Relaxed structures from a DFT study of these cases:
- HfI4 adsorbed on amorphous Al2O3 with 7.2 OH per nm²
- the reaction HfI4 → HfI3* + I* on amorphous Al2O3 with 7.2 OH per nm²
- the reaction O-H* + HfI4 → O-HfI3* + HI on amorphous Al2O3 with 7.2 OH per nm²

They can include metastable forms and reference structures, such as a clean host or a free molecule. Learned potentials proposed many of the starting structures, and made any amorphous part.

A slab (Al36H13HfI3O61), relaxed in r2SCAN+rVV10 with the first 52 atoms held:
114
Lattice="10.3634 0 0 -0.0736 10.699 0 0 0 30" pbc="T T F"
H 0.559 4.656 6
H 9.607 0.713 6.199
H 5.632 10.403 6.731
O 0.467 5.129 6.829
O 9.748 10.666 6.761
H 9.216 6.821 7.071
O 5.081 10.394 7.52
H 5.85 3.325 7.611
H 1.074 0.032 7.696
O 8.667 6.339 7.703
O 9.895 2.857 7.856
O 7.309 9.059 7.923
O 7.394 1.112 8.008
O 5.21 2.731 8.013
O 2.407 3.369 8.13
Al 9.449 4.684 8.081
Al 1.776 5.05 8.104
O 2.843 6.349 8.106
Al 8.641 10.293 8.097
O 1.708 0.529 8.281
Al 1.059 2.227 8.485
Al 5.694 1.061 8.626
O 7.882 4.029 8.639
O 9.609 8.793 8.656
Al 8.473 2.212 8.85
Al 5.698 9.097 8.78
Al 8.071 7.672 8.858
O 3.776 9.044 9.201
Al 3.864 3.176 9.336
O 0.419 4.942 9.326
O 9.387 0.712 9.424
Al 3.141 7.388 9.432
O 4.031 1.361 9.509
O 6.329 7.542 9.528
Al 2.936 10.63 9.5
O 5.972 10.427 9.972
Al 6.879 4.149 10.114
O 0.801 2.328 10.245
O 5.134 4.168 10.174
Al 10.305 8.272 10.16
O 1.593 7.613 10.329
O 9.011 7.104 10.36
O 7.605 2.534 10.503
O 2.728 4.054 10.619
Al 0.226 0.58 10.739
O 4.096 6.629 10.674
Al 0.954 4.024 10.781
O 1.936 10.629 10.955
O 7.274 5.504 11.122
Al 5.875 6.843 11.183
O 9.971 9.604 11.252
Al 4.009 4.947 11.604
Al 5.887 10.13 11.638
Al 8.896 5.956 11.727
O 10.032 4.536 11.932
Al 8.036 1.813 12.085
Al 1.982 7.241 12.074
O 9.738 1.299 12.205
O 6.381 8.461 12.188
O 4.386 10.555 12.478
O 6.868 0.589 12.57
O 2.475 5.628 12.595
O 5.227 5.977 12.605
O 0.245 7.364 12.634
Al 2.555 10.381 12.682
O 4.528 3.562 12.751
Al 10.111 9.082 12.903
O 2.729 8.519 13.034
O 2.286 1.434 13.312
O 7.733 3.093 13.275
O 0.893 10.206 13.513
O 8.577 5.875 13.554
Al 0.382 1.181 13.715
Al 3.532 2.53 13.755
Al 6.044 3.328 13.762
Al 9.611 4.299 13.764
Al 7.082 8.508 13.864
Al 5.369 0.228 14.032
O 8.831 8.548 13.971
Al 5.138 6.162 14.304
O 0.095 2.837 14.358
Al 2.242 5.408 14.354
O 5.089 1.914 14.47
O 0.517 5.425 14.508
Al 9.923 6.977 14.489
O 2.612 3.699 14.767
O 6.039 4.715 14.827
O 3.507 6.589 14.847
O 6.491 7.168 14.799
O 3.888 10.024 14.844
O 6.639 9.985 14.768
H 1.695 3.329 14.894
Al 2.836 8.355 14.911
O 9.452 0.734 14.983
O 0.98 7.992 15.121
Al 7.554 5.696 15.236
O 8.641 4.158 15.515
Al 9.153 2.396 15.647
Al 8.042 10.555 15.745
H 3.841 10.08 15.822
O 9.01 6.571 16.035
H 0.806 8.317 16.018
O 7.63 1.549 16.29
O 2.993 8.764 16.621
H 7.023 1.861 16.966
H 8.307 8.564 17.022
O 8.496 9.503 16.988
O 9.996 2.951 17.143
Hf 9.487 5.01 17.323
H 2.812 8.142 17.326
I 1.793 5.711 17.721
H 10.256 2.493 17.948
I 6.684 5.537 17.935
I 9.495 4.421 20.088

A slab (Al36H13HfI3O61), relaxed in r2SCAN+rVV10 with the first 52 atoms held:
114
Lattice="10.3634 0 0 -0.0736 10.699 0 0 0 30" pbc="T T F"
H 0.559 4.656 6
H 9.607 0.713 6.198
H 5.632 10.403 6.731
O 0.467 5.129 6.828
O 9.748 10.666 6.761
H 9.216 6.821 7.071
O 5.081 10.394 7.52
H 5.85 3.325 7.611
H 1.074 0.032 7.696
O 8.667 6.339 7.703
O 9.895 2.857 7.856
O 7.309 9.059 7.923
O 7.394 1.112 8.008
O 5.21 2.731 8.013
O 2.407 3.369 8.13
Al 9.449 4.684 8.081
Al 1.776 5.05 8.104
O 2.843 6.349 8.106
Al 8.641 10.293 8.097
O 1.708 0.529 8.281
Al 1.059 2.227 8.485
Al 5.694 1.061 8.626
O 7.882 4.029 8.639
O 9.609 8.793 8.656
Al 8.473 2.212 8.85
Al 5.698 9.097 8.78
Al 8.071 7.672 8.858
O 3.776 9.044 9.201
Al 3.864 3.176 9.336
O 0.419 4.942 9.326
O 9.387 0.712 9.424
Al 3.141 7.388 9.432
O 4.031 1.361 9.509
O 6.329 7.542 9.528
Al 2.936 10.63 9.5
O 5.972 10.427 9.972
Al 6.879 4.149 10.114
O 0.801 2.328 10.245
O 5.134 4.168 10.174
Al 10.305 8.272 10.16
O 1.593 7.613 10.329
O 9.011 7.104 10.36
O 7.605 2.534 10.503
O 2.728 4.054 10.619
Al 0.226 0.58 10.739
O 4.096 6.629 10.674
Al 0.954 4.024 10.781
O 1.936 10.629 10.955
O 7.274 5.504 11.122
Al 5.875 6.843 11.183
O 9.971 9.604 11.252
Al 4.009 4.947 11.604
Al 5.883 10.128 11.646
Al 8.896 5.947 11.704
O 10.048 4.545 11.936
Al 8.025 1.811 12.089
Al 1.985 7.25 12.082
O 9.735 1.304 12.204
O 6.372 8.459 12.205
O 4.384 10.542 12.506
O 6.878 0.57 12.578
O 2.47 5.632 12.596
O 5.226 5.977 12.611
O 0.254 7.383 12.643
O 4.536 3.561 12.747
Al 2.547 10.373 12.684
Al 10.103 9.098 12.899
O 2.721 8.521 13.061
O 7.698 3.1 13.248
O 2.288 1.42 13.296
O 8.587 5.892 13.506
O 0.884 10.212 13.52
Al 0.381 1.193 13.713
Al 3.53 2.52 13.729
Al 6.033 3.317 13.78
Al 9.652 4.32 13.764
Al 7.075 8.52 13.891
O 8.822 8.555 13.951
Al 5.356 0.213 14.065
O 0.142 2.861 14.348
Al 5.12 6.166 14.31
Al 2.244 5.399 14.357
O 5.072 1.905 14.471
O 0.517 5.473 14.543
Al 9.912 7.023 14.464
O 2.596 3.685 14.707
H 1.668 3.316 14.816
O 6.03 4.719 14.849
O 6.489 7.153 14.806
O 6.644 9.996 14.808
O 3.491 6.586 14.855
O 3.893 9.992 14.899
O 9.463 0.788 14.985
Al 2.813 8.347 14.951
Al 7.578 5.662 15.093
O 0.944 8.017 15.165
O 8.668 4.191 15.425
Al 9.177 2.455 15.668
Al 8.044 10.634 15.763
H 3.873 10.043 15.876
O 8.921 6.587 15.969
H 0.714 8.437 16.009
O 7.618 1.63 16.247
O 2.987 8.685 16.67
H 7.082 2.027 16.948
O 8.68 9.607 16.933
O 9.966 3.051 17.178
Hf 9.563 5.199 17.257
H 2.78 8.033 17.342
H 8.35 8.866 17.44
H 0.251 2.621 17.741
I 2.016 5.211 17.716
I 6.972 4.459 18.228
I 9.5 7.034 19.362
